Relaxed structures from a DFT study of these cases:
- Si on Zn's site with added H near the interface of amorphous Al2O3 on amorphous InGaZn4O7
- Si on Zn's site near the interface of amorphous Al2O3 on amorphous InGaZn4O7

They can include metastable forms and reference structures, such as a clean host or a free molecule. Learned potentials proposed many of the starting structures, and made any amorphous part.

A periodic cell (Al52Ga11HIn11O155SiZn43, charge +1), relaxed in HSE06:
274
Lattice="11 0 0 0 11 0 0 0 25.5228" pbc="T T T"
Al 3.622 1.327 0.003
Zn 0.552 1.324 0.102
Zn 3.595 4.332 0.102
Zn 2.391 6.834 0.147
O 5.533 3.87 0.16
O 8.582 7.742 0.194
Al 10.659 4.599 0.31
Zn 5.062 8.638 0.337
Ga 6.642 0.443 0.474
Zn 10.538 7.915 0.535
In 7.493 5.798 0.635
O 6.995 9.683 0.573
O 3.167 8.783 0.735
Zn 8.665 2.17 1.367
O 2.976 5.596 1.423
O 5.911 7.212 1.364
O 3.991 1.811 1.668
O 10.477 1.48 1.777
O 7.797 3.802 1.97
O 6.89 1.26 2.094
O 10.846 4.434 2.095
In 7.709 8.377 2.118
In 5.77 3.103 2.244
O 0.775 7.62 2.223
Zn 4.449 6.486 2.381
Zn 1.308 5.742 2.51
O 8.292 6.416 2.524
Zn 2.369 8.803 2.549
Zn 10.709 10.811 2.718
O 9.518 9.299 2.902
Ga 3.102 0.895 3.01
O 1.711 10.618 3.009
Zn 0.375 2.711 3.106
O 4.893 4.787 3.238
In 8.976 4.666 3.465
O 3.765 7.863 3.641
O 6.951 9.522 3.67
Zn 6.379 0.537 3.822
O 2.216 2.37 3.774
Zn 10.565 7.794 3.792
O 4.433 10.918 3.814
O 5.514 2.406 4.369
O 1.999 5.432 4.367
Zn 5.21 8.966 4.391
In 3.459 3.834 4.561
Ga 8.673 9.921 4.583
O 10.327 0.06 4.741
O 10.257 3.234 4.663
Zn 5.815 5.631 4.737
O 9.98 6.098 4.726
Zn 1.171 10.355 5.013
O 7.572 4.764 5.083
Zn 2.596 7.257 5.136
O 0.955 8.41 5.124
O 7.74 0.356 5.387
O 6.49 7.215 5.531
O 9.077 8.394 5.548
In 0.407 4.812 5.593
Zn 4.385 0.554 5.661
Ga 8.29 6.621 5.668
Zn 9.498 1.525 5.841
O 4.66 4.592 6.034
O 2.523 0.192 6.142
In 6.507 3.166 6.118
O 5.096 9.686 6.232
O 1.772 3.555 6.625
O 3.451 7.578 6.844
Zn 1.595 1.632 6.906
In 10.763 8.214 6.926
Zn 6.673 10.736 6.939
O 5.477 1.425 7.046
Zn 5.462 7.937 7.079
O 8.334 2.462 7.219
O 0.695 6.233 7.23
Zn 3.151 9.581 7.335
O 8.755 6.157 7.395
O 10.832 1.224 7.512
Zn 4.61 5.084 7.915
O 1.281 9.223 7.968
O 6.233 3.994 8.116
Zn 2.303 6.963 8.247
Zn 10.294 5.498 8.365
Zn 7.251 5.59 8.443
Zn 9.863 2.526 8.535
Ga 1.93 3.83 8.457
O 6.956 9.688 8.518
Zn 4.286 1.248 8.598
O 5.649 6.719 8.606
Zn 0.32 10.732 8.691
Zn 7.024 2.345 8.751
O 2.588 2.167 8.916
In 8.769 8.786 8.883
O 4.035 10.346 8.95
O 3.038 5.126 9.096
O 0.212 3.918 9.225
O 8.592 5.06 9.798
O 9.678 10.449 9.845
O 5.742 1.5 9.941
O 2.724 7.647 10.029
O 8.64 2.265 10.113
Zn 5.869 10.264 10.084
O 10.822 6.536 10.195
Zn 5.008 7.325 10.267
O 1.343 0.058 10.351
In 2.967 9.715 10.648
Si 9.292 6.218 10.729
O 8.445 7.551 10.76
Ga 8.645 0.559 10.929
In 2.245 1.787 11.046
Ga 1.324 7.235 11.122
Ga 8.314 3.689 11.283
Zn 0.46 4.45 11.279
Zn 3.52 5.092 11.296
O 4.862 8.934 11.286
Ga 5.431 2.464 11.453
O 6.536 3.959 11.468
Zn 10.92 10.274 11.488
O 7.186 10.684 11.47
O 3.747 3.213 11.552
O 3.583 0.382 11.851
O 9.607 5.102 11.927
O 4.944 6.231 11.938
O 1.077 8.809 11.951
O 0.761 2.786 12.144
O 1.76 5.741 12.117
H 9.121 8.318 12.177
O 9.866 0.652 12.278
Zn 6.451 5.428 12.862
O 9.345 8.947 12.889
O 8.463 2.778 12.963
Zn 4.762 7.927 13.017
Zn 7.561 9.749 13.084
O 5.666 1.69 13.202
Ga 10.236 2.192 13.24
Al 4.163 0.587 13.469
Zn 0.07 8.642 13.707
O 7.933 6.284 13.757
Zn 9.641 5.514 13.923
O 2.99 7.611 13.877
Al 2.035 6.119 14.109
Ga 7.106 2.515 14.198
Zn 1.631 2.772 14.206
Zn 4.339 3.304 14.153
O 6.32 8.425 14.161
O 3.214 1.715 14.306
O 2.757 4.481 14.283
O 0.244 6.768 14.27
O 10.518 3.878 14.392
O 6.164 4.142 14.398
O 4.225 10.048 14.384
O 0.233 1.402 14.508
O 7.149 10.746 14.699
O 1.256 9.742 14.8
Al 2.853 8.993 14.969
Al 7.529 7.405 15.057
Al 5.754 9.845 15.354
Al 0.373 0.084 15.578
O 7.831 1.965 15.807
O 9.021 7.888 15.906
Al 8.13 0.252 16.029
O 1.817 6.051 16.015
O 9.718 10.493 15.959
Al 10.764 3.844 16.124
Al 5.891 4.851 16.114
O 4.33 5.745 16.053
Al 0.202 6.782 16.106
O 4.583 3.295 16.221
Al 2.974 4.474 16.206
O 1.493 3.314 16.292
O 6.77 6.456 16.305
O 5.301 0.213 16.627
O 10.102 5.492 16.602
O 3.168 8.478 16.605
O 6.362 8.959 16.755
O 7.402 4.226 16.994
Al 9.732 9.043 16.989
O 0.919 0.57 17.091
O 0.343 8.282 17.064
Al 4.833 1.836 17.181
O 9.862 2.941 17.261
Al 3.504 6.533 17.456
Al 1.607 2.042 17.564
Al 7.975 2.617 17.566
Al 8.544 5.439 17.569
O 7.739 0.058 17.758
Al 6.405 7.517 17.855
Al 1.924 8.718 17.86
O 3.273 1.585 17.985
O 3.063 4.774 17.976
Al 6.085 10.307 18.041
O 6.18 2.4 18.239
O 5 6.62 18.488
O 7.764 6.644 18.613
O 2.385 7.239 18.633
O 9.484 9.478 18.688
O 2.226 10.083 18.879
O 1.088 2.978 18.956
O 8.804 1.945 19.1
Al 10.204 3.124 19.125
O 9.155 4.614 19.104
O 5.973 8.872 19.12
Al 8.944 0.185 19.267
Al 3.327 0.395 19.299
O 5.091 0.203 19.364
Al 2.505 4.215 19.527
Al 5.733 3.128 19.762
O 3.93 3.121 20.135
O 6.436 4.724 20.076
O 1.117 5.321 20.077
Al 5.172 5.956 20.113
Al 9.991 8.533 20.076
Al 8.171 5.655 20.17
O 0.718 8.45 20.157
O 10.667 0.289 20.283
Al 1.995 6.986 20.342
Al 1.166 10.181 20.448
O 9.347 7.012 20.477
Al 5.016 8.662 20.587
O 7.751 10.842 20.564
O 3.551 5.589 20.655
O 2.427 0.457 20.828
Al 6.109 0.376 20.921
O 10.52 3.067 20.967
O 3.288 8.341 20.977
O 5.897 2.105 21.187
O 5.829 7.184 21.216
Al 0.552 4.406 21.442
O 9.494 9.202 21.649
Al 10.736 1.461 21.687
O 5.259 10.009 21.66
Al 4.245 2.64 21.872
O 8.351 5.571 22.021
O 2.157 3.796 22.07
O 1.805 6.641 22.142
Al 9.011 7.321 22.192
Al 8.404 10.504 22.232
O 0.921 10.098 22.387
O 9.225 1.147 22.53
Al 3.26 5.354 22.525
Al 2.329 0.335 22.614
Al 2.948 8.087 22.735
O 3.938 1.167 22.808
O 4.683 4.094 22.832
O 6.817 0.339 22.951
O 1.05 1.637 22.963
O 10.762 4.858 22.973
O 7.622 7.927 23.034
Al 5.951 7.239 23.095
O 4.178 6.851 23.182
Al 8.93 4.61 23.338
O 10.405 7.518 23.279
O 7.54 3.396 23.392
Al 10.599 9.321 23.406
Al 5.048 10.547 23.384
Al 7.872 1.676 23.522
O 3.238 9.846 23.479
Al 0.761 6.385 23.649
Al 1.635 3.291 23.786
O 8.947 9.96 23.899
Al 6.025 4.218 23.99
O 2.281 5.124 24.12
O 5.737 8.882 24.067
O 6.497 5.881 24.203
O 1.882 7.895 24.181
Al 7.724 8.865 24.576
O 2.988 2.737 24.786
Al 2.091 9.558 25.001
O 5.045 0.383 25.067
O 0.365 3.177 25.08
O 9.054 4.776 25.104
O 0.276 9.55 25.118
O 7.986 1.434 25.232
O 0.354 6.17 25.447
O 2.18 0.306 25.475

A periodic cell (Al52Ga11HIn11O155SiZn43, charge +2, net moment 1 μB), relaxed in HSE06:
274
Lattice="11 0 0 0 11 0 0 0 25.5228" pbc="T T T"
Al 3.65 1.348 0.002
Zn 0.568 1.322 0.096
Zn 3.631 4.345 0.07
Zn 2.434 6.856 0.142
O 5.562 3.872 0.152
O 8.61 7.78 0.186
Al 10.693 4.606 0.313
Zn 5.109 8.664 0.348
Ga 6.67 0.485 0.475
Zn 10.572 7.918 0.454
In 7.563 5.841 0.635
O 7.028 9.723 0.579
O 3.215 8.802 0.729
Zn 8.672 2.239 1.37
O 3.036 5.61 1.405
O 5.987 7.234 1.382
O 4.016 1.85 1.665
O 10.476 1.505 1.771
O 7.81 3.881 2
O 6.916 1.304 2.098
O 10.871 4.472 2.102
O 0.839 7.626 2.141
In 7.743 8.429 2.114
In 5.788 3.146 2.231
Zn 4.5 6.507 2.361
Zn 1.367 5.742 2.463
O 8.456 6.499 2.516
Zn 2.406 8.835 2.534
Zn 10.704 10.839 2.705
Ga 3.112 0.928 2.986
O 9.544 9.302 2.97
O 1.72 10.649 2.973
Zn 0.366 2.749 3.083
O 4.93 4.83 3.257
In 8.953 4.751 3.526
Zn 10.575 7.725 3.62
O 3.819 7.891 3.614
O 6.989 9.55 3.691
Zn 6.371 0.574 3.821
O 2.209 2.395 3.754
O 4.432 10.964 3.822
O 5.559 2.452 4.356
O 2.005 5.459 4.35
Zn 5.266 8.952 4.43
In 3.469 3.846 4.529
O 10.218 3.311 4.629
Ga 8.693 9.966 4.617
O 10.333 0.11 4.736
Zn 5.795 5.69 4.789
O 9.942 6.249 4.853
O 0.99 8.425 4.948
Zn 1.181 10.389 4.939
Zn 2.651 7.276 5.075
O 7.593 4.896 5.193
O 7.737 0.399 5.401
In 0.407 4.825 5.553
O 6.433 7.296 5.588
Zn 4.348 0.53 5.683
Zn 9.463 1.548 5.846
Ga 8.228 6.742 5.784
O 8.98 8.566 5.821
O 4.651 4.596 6.017
In 6.494 3.195 6.11
O 2.481 0.16 6.16
O 5.074 9.717 6.227
O 1.706 3.507 6.566
In 10.843 8.159 6.68
O 3.382 7.657 6.825
Zn 1.526 1.598 6.894
Zn 6.652 10.736 6.911
O 5.46 1.431 7.061
O 8.303 2.518 7.197
O 0.613 6.224 7.192
Zn 5.428 8.03 7.207
Zn 3.031 9.574 7.354
O 10.756 1.232 7.511
O 8.665 6.525 7.623
Zn 4.579 5.044 7.908
O 1.09 9.195 7.91
O 6.223 4.007 8.112
Zn 2.292 6.874 8.187
Ga 1.883 3.791 8.397
Zn 10.25 5.547 8.381
O 6.799 9.54 8.446
Zn 9.809 2.57 8.518
Zn 7.164 5.613 8.548
Zn 4.244 1.212 8.596
Zn 6.953 2.325 8.723
O 5.547 6.704 8.665
Zn 0.197 10.72 8.655
O 2.528 2.125 8.872
O 2.946 5.134 8.885
In 8.546 8.611 8.941
O 3.939 10.312 8.96
O 0.169 3.924 9.193
O 8.582 4.975 9.767
O 9.563 10.286 9.755
O 5.697 1.463 9.942
O 2.651 7.608 9.981
O 8.575 2.195 10.074
Zn 5.756 10.145 10.078
O 10.747 6.53 10.203
O 1.255 0.006 10.3
Zn 4.726 7.129 10.336
Si 9.238 6.131 10.741
In 2.883 9.665 10.68
Ga 8.575 0.472 10.842
O 8.335 7.43 10.783
In 2.187 1.729 10.989
Ga 1.291 7.177 11.103
Zn 0.434 4.402 11.229
Ga 8.278 3.598 11.278
O 4.763 8.839 11.283
Ga 5.386 2.449 11.442
Zn 10.838 10.175 11.424
O 7.139 10.566 11.398
O 3.689 3.145 11.503
O 6.516 3.929 11.489
O 3.492 0.33 11.864
O 9.565 5.017 11.92
O 1.066 8.771 11.917
O 0.738 2.75 12.107
Zn 3.474 4.913 12.126
O 4.902 6.172 12.089
O 9.825 0.614 12.157
O 1.643 5.721 12.169
H 9.1 8.243 12.228
O 9.353 8.957 12.837
Zn 6.482 5.398 12.904
O 8.46 2.718 12.964
Zn 4.765 7.927 13.057
Zn 7.549 9.738 13.068
O 5.631 1.658 13.198
Ga 10.227 2.116 13.176
Al 4.114 0.554 13.463
Zn 0.078 8.664 13.693
O 7.961 6.276 13.768
Zn 9.647 5.457 13.917
O 2.951 7.592 13.882
Al 1.942 6.135 14.128
Ga 7.106 2.456 14.202
Zn 1.605 2.756 14.185
O 2.815 4.505 14.166
O 6.352 8.43 14.165
O 3.184 1.686 14.328
Zn 4.381 3.191 14.294
O 0.181 6.799 14.255
O 0.228 1.332 14.431
O 10.574 3.849 14.376
O 6.18 4.097 14.427
O 4.232 10.023 14.393
O 7.167 10.768 14.677
O 1.268 9.724 14.807
Al 2.856 8.965 14.984
Al 7.557 7.4 15.069
Al 5.779 9.854 15.354
Al 0.381 0.072 15.567
O 7.851 1.959 15.816
O 9.07 7.862 15.916
Al 8.146 0.246 16.032
O 4.319 5.747 16.048
O 1.722 5.973 15.956
O 9.727 10.476 15.952
Al 10.796 3.857 16.118
Al 5.902 4.854 16.134
Al 0.123 6.802 16.086
Al 2.96 4.507 16.214
O 1.534 3.3 16.251
O 4.589 3.3 16.273
O 6.762 6.463 16.3
O 5.33 0.214 16.627
O 10.083 5.475 16.586
O 3.179 8.431 16.613
O 6.42 8.968 16.748
O 7.41 4.228 17.012
Al 9.751 9.043 17.004
O 0.925 0.588 17.067
O 0.357 8.271 17.075
Al 4.863 1.827 17.221
O 9.893 2.949 17.253
Al 3.569 6.546 17.494
Al 1.637 2.042 17.551
Al 8.002 2.615 17.568
Al 8.569 5.417 17.59
O 7.766 0.064 17.762
Al 6.446 7.522 17.858
Al 1.934 8.698 17.875
O 3.291 1.577 17.989
O 3.063 4.802 17.972
Al 6.118 10.309 18.046
O 6.214 2.398 18.256
O 5.058 6.599 18.494
O 7.807 6.65 18.607
O 2.429 7.236 18.649
O 9.504 9.483 18.695
O 1.118 2.994 18.931
O 2.243 10.086 18.862
O 8.838 1.95 19.097
Al 10.239 3.126 19.121
O 9.189 4.615 19.118
O 5.986 8.87 19.111
Al 8.974 0.193 19.273
Al 3.351 0.384 19.296
O 5.117 0.206 19.359
Al 2.532 4.225 19.526
Al 5.773 3.142 19.774
O 3.967 3.146 20.126
O 6.481 4.735 20.091
O 1.15 5.327 20.084
Al 5.214 5.961 20.135
O 0.748 8.454 20.144
Al 10.02 8.54 20.081
Al 8.208 5.662 20.182
O 10.693 0.293 20.278
Al 2.029 6.989 20.352
Al 1.193 10.186 20.443
O 9.373 7.023 20.485
Al 5.045 8.673 20.595
O 7.774 10.849 20.564
O 3.585 5.607 20.661
O 2.454 0.462 20.818
Al 6.134 0.39 20.923
O 10.563 3.066 20.958
O 3.317 8.357 20.98
O 5.921 2.116 21.193
O 5.863 7.199 21.224
Al 0.588 4.403 21.441
Al 10.766 1.464 21.684
O 9.531 9.217 21.654
O 5.289 10.022 21.663
Al 4.263 2.662 21.871
O 8.387 5.585 22.034
O 2.2 3.796 22.067
O 1.838 6.655 22.146
Al 9.04 7.332 22.201
Al 8.43 10.517 22.231
O 0.957 10.104 22.374
O 9.252 1.16 22.523
Al 3.297 5.369 22.528
Al 2.361 0.345 22.605
Al 2.978 8.105 22.739
O 3.966 1.179 22.798
O 4.721 4.115 22.831
O 6.846 0.353 22.957
O 1.078 1.642 22.962
O 10.8 4.855 22.973
O 7.652 7.95 23.032
Al 5.984 7.256 23.104
O 4.21 6.87 23.189
Al 8.969 4.614 23.339
O 10.437 7.53 23.288
O 7.575 3.412 23.389
Al 10.628 9.341 23.39
Al 5.077 10.571 23.386
Al 7.903 1.692 23.522
O 3.268 9.864 23.483
Al 0.797 6.39 23.645
Al 1.659 3.297 23.783
O 8.978 9.982 23.898
Al 6.064 4.237 23.99
O 2.313 5.134 24.114
O 5.775 8.902 24.077
O 6.531 5.902 24.217
O 1.91 7.913 24.185
Al 7.744 8.899 24.567
O 3.019 2.747 24.77
Al 2.127 9.579 25.001
O 5.074 0.406 25.07
O 0.398 3.182 25.088
O 9.088 4.78 25.109
O 0.308 9.582 25.102
O 8.017 1.471 25.237
O 0.388 6.169 25.433
O 2.212 0.322 25.497
